Relaxed structures: P63mc InN(10-10) on P63/mmc YCuO2(10-10)

2 cells of InN(10-10) on 1 of YCuO2(10-10), with [1-210] along [1-210]; the film is strained by −0.6% and −0.9% in the plane and +0.8% along its normal. The learned potential PET-MAD placed the film on the substrate, for up to three pairs of terminations. DFT then relaxed up to 6 Å on each side of the interface, with the rest of the substrate held and the rest of the film rigid, and the same atoms of each slab alone.

The interface (12 Cu, 32 In, 32 N, 24 O and 12 Y atoms), relaxed in r2SCAN+rVV10:
112
Lattice="3.5188 0 0 0 11.3472 0 0 0 56" pbc="T T F"
O 0.004 1.032 7.401
Cu 0.005 2.835 7.434
O 3.514 4.636 7.404
Y 1.762 0.182 8.328
Y 1.755 5.492 8.328
O 3.517 6.703 9.3
O 0.005 10.316 9.301
Cu 0.002 8.51 9.392
O 1.761 1.027 10.362
Cu 1.76 2.837 10.353
O 1.759 4.646 10.363
Y 3.518 5.713 11.348
Y 0.001 11.309 11.348
O 1.759 6.698 12.367
Cu 1.759 8.51 12.367
O 1.759 10.323 12.367
O 0 1.024 13.383
Cu 0 2.837 13.383
O 0 4.649 13.383
Y 1.759 0 14.399
Y 1.759 5.674 14.399
O 0 6.698 15.415
Cu 0 8.51 15.415
O 0 10.323 15.415
O 1.759 1.024 16.43
Cu 1.759 2.837 16.43
O 1.759 4.649 16.43
Y 0 0 17.446
Y 0 5.674 17.446
O 1.759 6.698 18.462
Cu 1.759 8.51 18.462
O 1.759 10.323 18.462
O 3.518 1.04 19.473
Cu 3.518 2.84 19.459
O 3.518 4.647 19.473
Y 1.758 5.673 20.497
Y 1.759 11.324 20.493
O 3.518 10.253 21.373
Cu 3.518 8.435 21.492
O 3.517 6.623 21.582
O 1.757 4.479 22.431
Cu 1.758 2.708 22.543
O 1.758 0.942 22.605
Y 3.517 11.11 23.523
Y 3.516 5.411 23.559
O 1.758 9.897 23.748
Cu 1.757 8.168 23.888
O 1.756 6.472 24.35
N 3.515 4.846 25.892
N 3.515 10.816 25.943
In 3.514 8.675 25.988
In 3.514 2.841 26.256
In 1.755 5.725 26.755
N 1.754 7.89 26.994
In 1.755 11.283 27.016
N 1.754 2.08 27.082
N 1.754 5.06 28.931
In 1.754 2.917 29.105
In 1.754 8.499 29.066
N 1.754 10.657 29.077
In 3.514 5.684 30.026
In 3.514 0.01 30.072
N 3.514 2.18 30.076
N 3.514 7.837 30.088
In 3.514 2.861 32.118
N 3.513 5.022 32.112
In 3.514 8.534 32.118
N 3.513 10.696 32.112
In 1.754 0.024 33.154
N 1.754 2.186 33.16
In 1.754 5.697 33.154
N 1.754 7.859 33.16
In 1.754 2.861 35.207
N 1.754 5.022 35.201
In 1.754 8.534 35.207
N 1.754 10.696 35.201
In 3.513 0.024 36.243
N 3.514 2.186 36.249
In 3.513 5.697 36.243
N 3.514 7.859 36.249
In 3.514 2.861 38.296
N 3.513 5.022 38.29
In 3.514 8.534 38.296
N 3.513 10.696 38.29
In 1.754 0.024 39.332
N 1.754 2.186 39.338
In 1.754 5.697 39.332
N 1.754 7.859 39.338
In 1.754 2.861 41.385
N 1.754 5.022 41.379
In 1.754 8.534 41.385
N 1.754 10.696 41.379
In 3.513 0.024 42.421
N 3.514 2.186 42.427
In 3.513 5.697 42.421
N 3.514 7.859 42.427
In 3.517 2.846 44.483
N 3.515 5.011 44.467
In 3.517 8.52 44.483
N 3.515 10.685 44.467
In 1.756 0.042 45.449
In 1.756 5.716 45.449
N 1.758 2.192 45.521
N 1.758 7.866 45.521
N 1.758 5 47.547
N 1.758 10.674 47.547
In 1.76 2.852 47.637
In 1.76 8.525 47.637
In 3.516 0.206 48.303
In 3.516 5.879 48.303
N 0 2.216 48.6
N 0 7.889 48.6

The strained slab of P63mc InN(10-10) alone (32 In and 32 N atoms), relaxed in r2SCAN+rVV10:
64
Lattice="3.5188 0 0 0 11.3472 0 0 0 35.84" pbc="T T F"
N 3.512 5.04 6.587
N 3.512 10.714 6.587
In 3.511 3.021 6.864
In 3.511 8.695 6.864
In 1.752 0 7.549
In 1.752 5.673 7.549
N 1.752 2.147 7.645
N 1.752 7.82 7.645
In 1.751 2.863 9.73
N 1.751 5.013 9.67
In 1.751 8.536 9.73
N 1.751 10.686 9.67
N 3.51 2.159 10.724
In 3.51 5.668 10.702
N 3.51 7.833 10.724
In 3.51 11.341 10.702
In 3.509 2.844 12.767
N 3.508 5.006 12.761
In 3.509 8.518 12.767
N 3.508 10.68 12.761
In 1.748 0.007 13.804
N 1.749 2.169 13.81
In 1.748 5.681 13.804
N 1.749 7.843 13.81
In 1.749 2.844 15.856
N 1.749 5.006 15.851
In 1.749 8.518 15.856
N 1.749 10.68 15.851
In 3.508 0.007 16.893
N 3.509 2.169 16.899
In 3.508 5.681 16.893
N 3.509 7.843 16.899
In 3.509 2.844 18.945
N 3.508 5.006 18.94
In 3.509 8.518 18.945
N 3.508 10.68 18.94
In 1.748 0.007 19.982
N 1.749 2.169 19.988
In 1.748 5.681 19.982
N 1.749 7.843 19.988
In 1.749 2.844 22.035
N 1.749 5.006 22.029
In 1.749 8.518 22.035
N 1.749 10.68 22.029
In 3.508 0.007 23.071
N 3.509 2.169 23.077
In 3.508 5.681 23.071
N 3.509 7.843 23.077
In 3.512 2.83 25.133
N 3.51 4.995 25.117
In 3.512 8.504 25.133
N 3.51 10.669 25.117
In 1.751 0.026 26.099
In 1.751 5.7 26.099
N 1.753 2.176 26.171
N 1.753 7.85 26.171
N 1.753 4.984 28.197
N 1.753 10.657 28.197
In 1.755 2.835 28.287
In 1.755 8.509 28.287
In 3.511 0.189 28.953
In 3.511 5.863 28.953
N 3.514 2.199 29.25
N 3.514 7.873 29.25
